Relaxed structures: P-62m TaN(10-11) on R-3m Ti5Al2C3(0001)

3 cells of TaN(10-11) on 11 of Ti5Al2C3(0001), with [1-210] along [10-10]; the film is strained by +4.8% and +2.1% in the plane and −1.7% along its normal. The learned potential PET-MAD placed the film on the substrate, for up to three pairs of terminations. DFT then relaxed up to 6 Å on each side of the interface, with the rest of the substrate held and the rest of the film rigid, and the same atoms of each slab alone.

The interface (22 Al, 33 C, 45 N, 45 Ta and 55 Ti atoms), relaxed in r2SCAN+rVV10:
200
Lattice="0 5.3017 0 -16.8352 -2.6509 0 0 0 40.32" pbc="T T F"
Al -15.299 -1.769 6.805
Al -12.238 -1.769 6.805
Al -16.83 0.882 6.805
Al -13.769 0.882 6.805
Al -10.708 0.882 6.805
Al -7.647 0.882 6.805
Al -4.586 0.882 6.805
Al -1.525 0.882 6.805
Al -9.177 3.532 6.805
Al -6.116 3.533 6.805
Al -3.056 3.533 6.805
Ti -15.304 -0.001 9.034
Ti -12.243 0 9.034
Ti -9.182 0 9.034
Ti -6.121 0 9.034
Ti -3.06 0 9.034
Ti -13.773 2.65 9.034
Ti -10.712 2.65 9.034
Ti -7.652 2.65 9.034
Ti -4.59 2.65 9.034
Ti -1.53 2.65 9.034
Ti 0.001 5.301 9.034
C -13.773 -0.884 10.195
C -10.712 -0.884 10.195
C -7.651 -0.884 10.195
C -15.304 1.766 10.195
C -12.243 1.766 10.195
C -9.182 1.766 10.195
C -6.121 1.766 10.195
C -3.06 1.766 10.195
C 0.001 1.766 10.195
C -4.59 4.417 10.195
C -1.53 4.417 10.195
Ti -15.304 -1.768 11.338
Ti -12.243 -1.768 11.338
Ti -13.773 0.883 11.338
Ti -10.713 0.883 11.338
Ti -7.652 0.883 11.338
Ti -4.591 0.883 11.338
Ti -1.53 0.883 11.338
Ti -9.182 3.534 11.338
Ti -6.121 3.534 11.338
Ti -3.06 3.534 11.338
Ti 0.001 3.534 11.338
Al -15.305 0 13.587
Al -12.244 0 13.587
Al -9.183 0 13.587
Al -6.122 0 13.587
Al -3.061 0 13.587
Al 0 0 13.587
Al -13.774 2.651 13.587
Al -10.713 2.651 13.587
Al -7.652 2.651 13.587
Al -4.591 2.651 13.587
Al -1.531 2.651 13.587
Ti -15.305 -1.767 15.871
Ti -12.244 -1.767 15.871
Ti -13.774 0.884 15.871
Ti -10.713 0.884 15.871
Ti -7.652 0.884 15.871
Ti -4.591 0.884 15.871
Ti -1.531 0.884 15.871
Ti -9.183 3.534 15.871
Ti -6.122 3.534 15.871
Ti -3.061 3.534 15.871
Ti 0 3.534 15.871
C -13.776 -0.863 16.948
C -10.714 -0.876 16.942
C -7.648 -0.899 16.949
C -15.305 1.789 16.946
C -12.245 1.783 16.939
C -9.176 1.762 16.949
C -3.068 1.759 16.949
C 0.001 1.783 16.938
C -1.535 4.423 16.949
C -6.121 1.748 16.958
C -4.594 4.404 16.957
Ti -12.239 0.036 18.217
Ti -9.177 -0.028 18.25
Ti -3.07 -0.018 18.239
Ti -0.004 0.033 18.224
Ti -15.299 0.06 18.241
Ti -7.646 2.612 18.233
Ti -13.783 2.7 18.244
Ti -10.704 2.657 18.227
Ti -1.545 2.65 18.23
Ti -6.114 -0.053 18.277
Ti -4.602 2.61 18.289
C -15.31 -1.693 19.542
C -12.227 -1.702 19.509
C -7.668 0.801 19.538
C -10.723 0.889 19.488
C -1.529 0.888 19.48
C -16.801 0.956 19.5
C -13.797 0.991 19.544
C -9.191 3.5 19.514
C -6.12 3.455 19.529
C -3.056 3.473 19.546
C -4.583 0.825 19.594
Ti -12.226 1.847 20.534
Ti -0.01 1.872 20.544
Ti -7.646 -1.055 20.627
Ti -13.751 -0.753 20.597
Ti -10.735 -0.841 20.628
Ti -9.184 1.741 20.601
Ti -1.534 4.417 20.57
Ti -6.218 1.668 20.657
Ti -2.98 1.653 20.669
Ti -15.375 1.945 20.715
Ti -4.512 4.375 20.669
N -2.727 -0.246 22.1
N -7.962 2.356 22.106
N -13.75 -0.556 22.51
Ta -11.983 0.491 22.892
Ta -0.797 0.596 22.856
Ta -6.293 3.368 22.928
N -9.771 -0.093 23.069
N -15.389 2.461 23.126
N -4.142 2.671 23.128
Ta -9.67 3.202 23.142
Ta -15.346 0.433 23.191
Ta -4.169 0.632 23.233
Ta -7.648 0.598 23.505
Ta -13.263 3.066 23.535
Ta -2.115 3.205 23.494
N -11.243 2.14 24.098
N -0.078 2.131 24.124
N -5.675 -0.401 24.174
N -0.979 4.764 24.622
N -12.152 -0.572 24.68
N -6.539 2.168 24.663
Ta -15.871 -2.183 25.12
Ta -10.232 0.515 25.126
Ta -4.626 3.205 25.168
N -8.111 -0.027 25.53
N -2.501 2.609 25.54
Ta -13.69 0.482 25.594
Ta -2.486 0.538 25.557
N -13.723 2.544 25.552
Ta -8.088 3.203 25.553
Ta -11.555 3.156 25.942
Ta -0.359 3.167 25.936
Ta -5.973 0.573 25.967
N -15.255 -0.532 26.478
N -4.02 -0.49 26.492
N -9.63 2.149 26.471
N -10.504 -0.515 27.015
N -16.128 2.125 27.017
N -4.892 2.15 27.033
Ta -14.201 -2.126 27.538
Ta -8.592 0.539 27.542
Ta -2.967 3.192 27.549
N -6.461 -0.072 27.941
Ta -12.039 0.522 27.938
Ta -0.815 0.522 27.938
N -12.072 2.578 27.941
N -0.849 2.578 27.941
Ta -6.427 3.173 27.938
Ta -15.514 0.526 28.345
Ta -4.291 0.526 28.345
Ta -9.903 3.177 28.345
N -13.569 -0.5 28.867
N -7.957 2.151 28.867
N -2.345 4.802 28.867
N -8.845 -0.506 29.413
N -14.457 2.145 29.413
N -3.233 2.145 29.413
Ta -6.933 0.52 29.964
Ta -12.545 3.171 29.964
Ta -1.321 3.171 29.964
Ta -15.961 -2.113 30.343
N -15.995 -0.052 30.334
N -4.772 -0.052 30.334
Ta -10.35 0.538 30.343
N -10.383 2.599 30.334
Ta -4.738 3.189 30.343
Ta -13.847 0.535 30.744
Ta -2.623 0.535 30.744
Ta -8.235 3.186 30.744
N -11.925 -0.504 31.233
N -6.313 2.147 31.233
N -0.701 4.798 31.233
N -7.225 -0.447 31.884
N -12.836 2.204 31.884
N -1.613 2.204 31.884
Ta -16.323 0.488 32.332
Ta -5.099 0.488 32.332
Ta -10.711 3.139 32.332
Ta -14.508 -2.118 32.69
Ta -8.896 0.533 32.69
Ta -3.284 3.184 32.69
N -14.229 -0.13 32.783
N -3.006 -0.13 32.783
N -8.618 2.521 32.783
Ta -12.042 0.496 32.958
Ta -0.818 0.495 32.958
Ta -6.43 3.146 32.958
N -10.412 -0.482 33.553
N -16.024 2.169 33.553
N -4.801 2.169 33.553

The strained slab of P-62m TaN(10-11) alone (45 N and 45 Ta atoms), relaxed in r2SCAN+rVV10:
90
Lattice="0 5.3017 0 -16.8352 -2.6509 0 0 0 25.6" pbc="T T F"
N -13.691 -0.495 7.227
N -8.08 2.156 7.227
N -2.468 4.807 7.227
Ta -12.054 0.487 7.768
Ta -0.831 0.487 7.768
Ta -6.442 3.138 7.768
N -9.808 -0.133 8.021
N -15.42 2.518 8.021
N -4.196 2.518 8.021
Ta -15.203 0.515 8.079
Ta -3.98 0.515 8.079
Ta -9.592 3.166 8.079
Ta -7.719 0.466 8.389
Ta -13.331 3.117 8.389
Ta -2.107 3.117 8.389
N -5.632 -0.488 8.912
N -11.244 2.163 8.912
N -0.02 2.163 8.912
N -12.16 -0.524 9.515
N -6.549 2.127 9.515
N -0.937 4.778 9.515
Ta -15.857 -2.139 10.004
Ta -10.245 0.512 10.004
Ta -4.633 3.162 10.004
N -8.092 -0.065 10.412
Ta -13.704 0.523 10.433
Ta -2.481 0.523 10.433
N -13.704 2.586 10.412
N -2.481 2.586 10.412
Ta -8.093 3.174 10.433
Ta -5.948 0.511 10.791
Ta -11.559 3.162 10.791
Ta -0.336 3.162 10.791
N -15.249 -0.522 11.346
N -4.025 -0.522 11.346
N -9.637 2.128 11.346
N -10.506 -0.527 11.88
N -16.118 2.124 11.88
N -4.895 2.124 11.88
Ta -14.192 -2.131 12.404
Ta -8.58 0.52 12.404
Ta -2.969 3.171 12.404
N -6.453 -0.086 12.8
Ta -12.031 0.509 12.798
Ta -0.808 0.508 12.798
N -12.065 2.565 12.8
N -0.842 2.565 12.8
Ta -6.42 3.159 12.798
Ta -15.507 0.512 13.204
Ta -4.284 0.512 13.204
Ta -9.895 3.163 13.204
N -13.561 -0.513 13.727
N -7.949 2.137 13.727
N -2.338 4.788 13.727
N -8.838 -0.519 14.272
N -14.449 2.131 14.272
N -3.226 2.131 14.272
Ta -6.926 0.507 14.824
Ta -12.537 3.158 14.824
Ta -1.314 3.158 14.824
Ta -15.954 -2.127 15.203
N -15.988 -0.065 15.193
N -4.764 -0.065 15.193
Ta -10.342 0.524 15.203
N -10.376 2.586 15.193
Ta -4.731 3.175 15.203
Ta -13.839 0.521 15.604
Ta -2.616 0.521 15.604
Ta -8.228 3.172 15.604
N -11.918 -0.518 16.093
N -6.306 2.133 16.093
N -0.694 4.784 16.093
N -7.217 -0.46 16.744
N -12.829 2.191 16.744
N -1.606 2.191 16.744
Ta -16.315 0.474 17.192
Ta -5.092 0.474 17.192
Ta -10.704 3.125 17.192
Ta -14.501 -2.132 17.549
Ta -8.889 0.519 17.549
Ta -3.277 3.17 17.549
N -14.222 -0.144 17.643
N -2.998 -0.144 17.643
N -8.61 2.507 17.643
Ta -12.034 0.482 17.818
Ta -0.811 0.482 17.818
Ta -6.422 3.133 17.818
N -10.405 -0.495 18.413
N -16.017 2.155 18.413
N -4.793 2.155 18.413
